Relaxed surfaces of Cr2Ru (Fd-3m)

Miller indices refer to the conventional cell with roughly a = 6.6 Å. A slab's termination, or an adsorbate's site, needn't be the most stable one. Unless it was free, the lattice is the bulk crystal's, which may come from another functional.

A (100) slab (16 Cr and 8 Ru atoms), relaxed in r2SCAN:
24
Lattice="4.6795 0 0 0.0018 4.6795 0 0 0 27.6581" pbc="T T F"
Cr 3.486 0.056 7.22
Cr 1.147 3.319 8.151
Ru 3.441 2.316 8.276
Cr 1.055 0.854 8.636
Ru 3.379 0.016 9.807
Cr 4.637 2.408 10.436
Cr 2.164 2.417 10.462
Ru 1.053 0.066 11.372
Cr 3.393 1.23 12.167
Cr 3.403 3.576 12.179
Ru 1.058 2.399 13.006
Cr 2.224 0.063 13.838
Cr 4.564 0.063 13.819
Ru 3.398 2.398 14.651
Cr 1.054 1.229 15.49
Cr 1.063 3.575 15.478
Ru 3.393 0.065 16.285
Cr 2.298 2.407 17.222
Cr 4.504 2.417 17.195
Ru 1.039 0.015 17.85
Cr 3.394 0.852 19.021
Ru 1.102 2.315 19.381
Cr 3.487 3.317 19.507
Cr 1.145 0.055 20.436

A (100) slab (16 Cr and 8 Ru atoms, net moment 1.5 μB), relaxed in r2SCAN with the first 9 atoms held:
24
Lattice="4.6795 0 0 0.0018 4.6795 0 0 0 26.8307" pbc="T T F"
Cr 0 0 11.347
Cr 2.34 0 11.347
Ru 3.51 2.34 12.174
Cr 1.17 1.17 13.002
Cr 1.171 3.51 13.002
Ru 3.51 0 13.829
Cr 0.001 2.34 14.656
Cr 2.341 2.34 14.656
Ru 1.17 0 15.484
Cr 3.022 2.143 7.066
Ru 3.901 4.533 7.38
Cr 0.82 2.419 8.052
Ru 1.209 0.063 8.957
Cr 3.512 1.235 9.504
Cr 3.449 3.465 9.502
Ru 1.177 2.346 10.641
Cr 3.523 1.137 16.397
Cr 3.531 3.538 16.386
Ru 1.118 2.324 17.038
Cr 2.122 4.57 18.071
Cr 4.641 0.034 18.468
Ru 3.302 2.304 18.744
Cr 0.927 2.45 19.663
Cr 2.616 0.178 20.398

A (311) slab (48 Cr and 24 Ru atoms, net moment 5.6 μB), relaxed in r2SCAN:
72
Lattice="4.6795 0 0 0.0054 15.5206 0 0 0 26.3939" pbc="T T F"
Cr 4.596 1.925 6.342
Cr 3.401 8.307 7.035
Cr 2.236 0.858 7.494
Cr 3.236 3.484 7.842
Cr 1.361 10.958 7.864
Ru 3.984 12.851 8.064
Cr 4.296 15.504 8.15
Ru 1.03 5.156 8.16
Cr 1.097 8.035 8.225
Cr 1.774 13.892 8.412
Ru 0.925 2.578 8.617
Cr 3.413 6.172 8.55
Ru 3.674 10.167 8.625
Cr 3.504 8.069 9.942
Cr 1.237 0.174 10.008
Ru 3.43 1.77 10.048
Cr 2.295 4.32 10.15
Cr 4.512 4.392 10.145
Cr 2.427 12.09 10.054
Cr 0.196 12.181 10.089
Ru 1.243 9.627 10.194
Ru 1.149 6.681 10.485
Ru 3.562 14.458 10.532
Cr 1.093 2.449 11.159
Cr 3.591 10.276 11.251
Ru 3.475 6.006 11.954
Ru 1.211 13.772 11.985
Cr 0.018 0.692 12.178
Cr 2.343 0.684 12.198
Cr 1.134 4.585 12.206
Cr 2.344 8.435 12.167
Cr 4.661 8.425 12.155
Cr 3.551 12.366 12.2
Ru 3.494 3.171 12.449
Ru 1.191 10.985 12.504
Cr 1.15 6.705 13.183
Cr 3.538 14.458 13.211
Ru 1.189 2.472 13.945
Ru 3.498 10.178 13.89
Cr 3.549 1.057 14.187
Cr 2.34 4.958 14.196
Cr 4.665 4.95 14.216
Cr 1.137 8.797 14.194
Cr 0.027 12.738 14.239
Cr 2.345 12.728 14.227
Ru 3.478 7.391 14.409
Ru 1.214 15.156 14.44
Cr 1.097 10.887 15.143
Cr 3.591 3.193 15.235
Ru 1.126 6.705 15.862
Ru 3.539 14.482 15.909
Cr 0.171 1.25 16.249
Cr 2.388 1.323 16.244
Ru 3.446 11.536 16.2
Ru 1.253 3.873 16.346
Cr 4.492 8.982 16.305
Cr 2.262 9.073 16.34
Cr 3.447 5.468 16.386
Cr 1.185 13.094 16.452
Ru 3.758 3.065 17.777
Ru 1.014 10.996 17.768
Cr 1.276 14.991 17.844
Cr 2.915 7.271 17.982
Ru 3.653 0.486 18.234
Cr 0.392 5.658 18.244
Cr 3.592 13.128 18.168
Ru 0.705 8.312 18.33
Cr 3.327 10.205 18.53
Cr 1.447 2.158 18.552
Cr 2.447 4.784 18.9
Cr 1.287 12.856 19.359
Cr 0.087 3.718 20.052

A (110) slab (20 Cr and 10 Ru atoms, net moment 0.1 μB), relaxed in r2SCAN with the first 12 atoms held:
30
Lattice="4.6795 0 0 0 6.619 0 0 0 24.9488" pbc="T T F"
Cr 1.168 1.655 10.72
Cr 3.507 4.964 10.72
Ru 3.507 0.827 11.889
Cr 2.337 3.31 11.889
Cr 4.677 3.31 11.889
Ru 1.167 5.792 11.889
Cr 1.167 1.655 13.059
Cr 3.506 4.964 13.059
Cr 2.336 0 14.229
Cr 4.676 0 14.229
Ru 3.506 2.482 14.229
Ru 1.166 4.137 14.229
Cr 4.028 2.578 6.311
Cr 1.695 4.052 6.276
Ru 3.428 0.539 7.477
Ru 1.089 6.07 7.477
Cr 1.184 2.074 8.092
Cr 3.506 4.551 8.099
Cr 4.638 0.035 9.552
Ru 3.53 2.411 9.643
Ru 1.185 4.206 9.647
Cr 2.296 6.587 9.559
Cr 1.115 1.695 15.486
Cr 3.457 4.922 15.487
Ru 3.421 0.871 16.424
Ru 1.083 5.746 16.424
Cr 2.15 3.296 16.886
Cr 4.491 3.319 16.891
Cr 1.04 1.02 17.991
Cr 3.38 5.596 17.992

A (111) slab (12 Cr and 6 Ru atoms, net moment 2.5 μB), relaxed in r2SCAN with the first 6 atoms held:
18
Lattice="4.6795 0 0 -2.3388 4.0531 0 0 0 24.4501" pbc="T T F"
Ru 1.171 2.026 11.031
Cr -1.169 3.377 11.509
Ru 3.51 0.675 11.986
Cr 1.171 0.675 13.419
Cr 0.002 2.701 13.419
Cr 2.342 2.701 13.419
Cr 3.462 0.703 7.292
Ru -1.203 3.397 7.541
Ru 1.136 2.046 8.251
Cr 2.36 0.023 9.569
Cr 4.633 0.027 9.557
Cr 3.5 1.997 9.569
Ru 3.519 0.67 14.763
Cr 1.255 1.978 15.449
Ru -1.264 3.432 15.801
Cr -0.282 1.493 17.115
Cr 0.906 3.551 17.115
Cr 2.084 1.499 18.061

A (211) slab (32 Cr and 16 Ru atoms, net moment 1.1 μB), relaxed in r2SCAN:
48
Lattice="4.6795 0 0 0.0036 11.463 0 0 0 25.2281" pbc="T T F"
Cr 1.103 10.127 7.012
Cr 3.461 0.289 7.203
Cr 3.412 8.458 7.432
Cr 3.523 3.347 7.482
Ru 1.179 2.273 8.049
Ru 1.078 5.103 8.072
Cr 3.353 5.996 8.644
Cr 1.056 7.834 8.638
Cr 1.197 11.381 8.98
Ru 3.545 10.078 9.263
Ru 3.525 1.476 9.401
Cr 2.319 3.901 9.82
Cr 4.566 3.957 9.834
Cr 3.474 7.692 10.27
Cr 1.135 1.926 10.571
Ru 1.155 6.177 10.645
Ru 1.17 9.132 10.773
Cr 0.005 11.437 11.269
Cr 2.319 11.434 11.264
Cr 1.107 3.809 11.918
Ru 3.47 5.293 11.884
Ru 3.454 2.4 11.98
Cr 3.47 9.537 11.962
Cr 2.31 7.627 12.642
Cr 4.628 7.645 12.622
Ru 1.107 1.382 13.21
Cr 3.434 0.004 13.349
Cr 1.125 5.703 13.31
Ru 1.095 9.995 13.41
Cr 2.315 3.836 13.967
Cr 4.647 3.826 13.967
Ru 3.46 6.094 14.52
Cr 3.488 1.922 14.642
Ru 3.427 9.099 14.603
Cr 1.078 7.533 14.949
Cr 2.254 11.372 15.417
Cr 0.005 11.41 15.461
Ru 1.165 2.316 15.751
Ru 1.146 5.226 16.025
Cr 3.48 3.818 16.255
Cr 1.033 9.346 16.419
Cr 3.414 7.509 16.644
Ru 3.55 1.438 17.204
Ru 3.427 10.226 17.22
Cr 1.19 0.425 17.787
Cr 1.079 7.033 17.826
Cr 3.431 5.355 17.934
Cr 1.103 3.344 17.974

A (331) slab (56 Cr and 28 Ru atoms, net moment 5.5 μB), relaxed in r2SCAN:
84
Lattice="4.6795 0 0 -0.0018 20.401 0 0 0 25.0476" pbc="T T F"
Cr 3.524 4.936 6.976
Cr 3.083 17.289 6.977
Cr 3.576 7.971 7.202
Cr 0.987 15.618 7.186
Cr 1.234 6.834 7.421
Ru 3.561 10.434 7.401
Cr 1.388 2.453 7.641
Cr 3.542 13.433 7.61
Ru 1.282 19.176 8.013
Cr 1.261 9.233 8.189
Ru 1.214 4.734 8.655
Ru 3.496 15.684 8.853
Cr 3.663 18.7 8.937
Ru 3.63 3.286 9.045
Cr 3.583 6.292 8.973
Ru 1.201 13.943 9.097
Cr 0.051 11.444 9.179
Cr 2.301 11.551 9.155
Cr 2.485 0.687 9.267
Cr 0.098 0.805 9.39
Cr 1.174 16.847 9.376
Ru 3.539 8.932 9.723
Ru 1.225 7.175 10.18
Cr 3.526 13.333 10.16
Cr 1.268 2.698 10.285
Cr 1.199 9.947 10.598
Ru 1.196 19.092 10.569
Cr 2.404 4.795 10.843
Cr 4.659 4.805 10.854
Ru 3.522 17.414 11.008
Cr 0.017 15.136 11.108
Cr 2.301 15.164 11.104
Cr 3.507 20.092 11.258
Cr 3.529 6.742 11.45
Ru 1.174 12.668 11.517
Ru 3.507 11.078 11.563
Ru 3.548 2.336 11.652
Cr 0.021 8.635 12.12
Cr 2.36 8.597 12.113
Cr 1.168 16.892 12.063
Ru 1.166 0.776 12.255
Cr 1.167 3.489 12.524
Cr 3.506 13.69 12.524
Ru 1.167 6.202 12.793
Cr 2.311 18.744 12.927
Cr 4.651 18.782 12.935
Cr 1.164 10.487 12.985
Ru 3.465 4.642 13.396
Ru 1.157 14.711 13.531
Ru 3.504 16.301 13.485
Cr 3.484 0.236 13.598
Cr 3.504 7.287 13.79
Cr 0.031 12.215 13.944
Cr 2.315 12.243 13.939
Ru 3.489 9.965 14.04
Cr 2.354 2.173 14.193
Cr 4.609 2.183 14.205
Cr 1.133 17.432 14.449
Ru 1.136 8.287 14.478
Cr 1.066 4.28 14.762
Cr 3.485 14.046 14.888
Ru 1.106 20.204 14.867
Ru 3.472 18.447 15.324
Cr 2.235 6.173 15.658
Cr 1.157 10.532 15.671
Cr 4.528 6.291 15.781
Cr 0.031 15.828 15.893
Cr 2.281 15.935 15.869
Ru 3.383 3.692 16.003
Ru 1.131 13.436 15.951
Cr 3.43 0.686 16.074
Cr 3.348 8.679 16.111
Ru 3.515 11.695 16.195
Ru 1.119 2.244 16.392
Cr 1.07 18.146 16.859
Ru 1.049 8.203 17.035
Cr 0.945 4.525 17.406
Cr 3.469 13.946 17.438
Cr 1.099 0.144 17.627
Ru 3.45 16.945 17.646
Cr 3.435 19.408 17.845
Cr 1.344 11.761 17.862
Cr 3.489 2.042 18.071
Cr 3.928 10.09 18.071
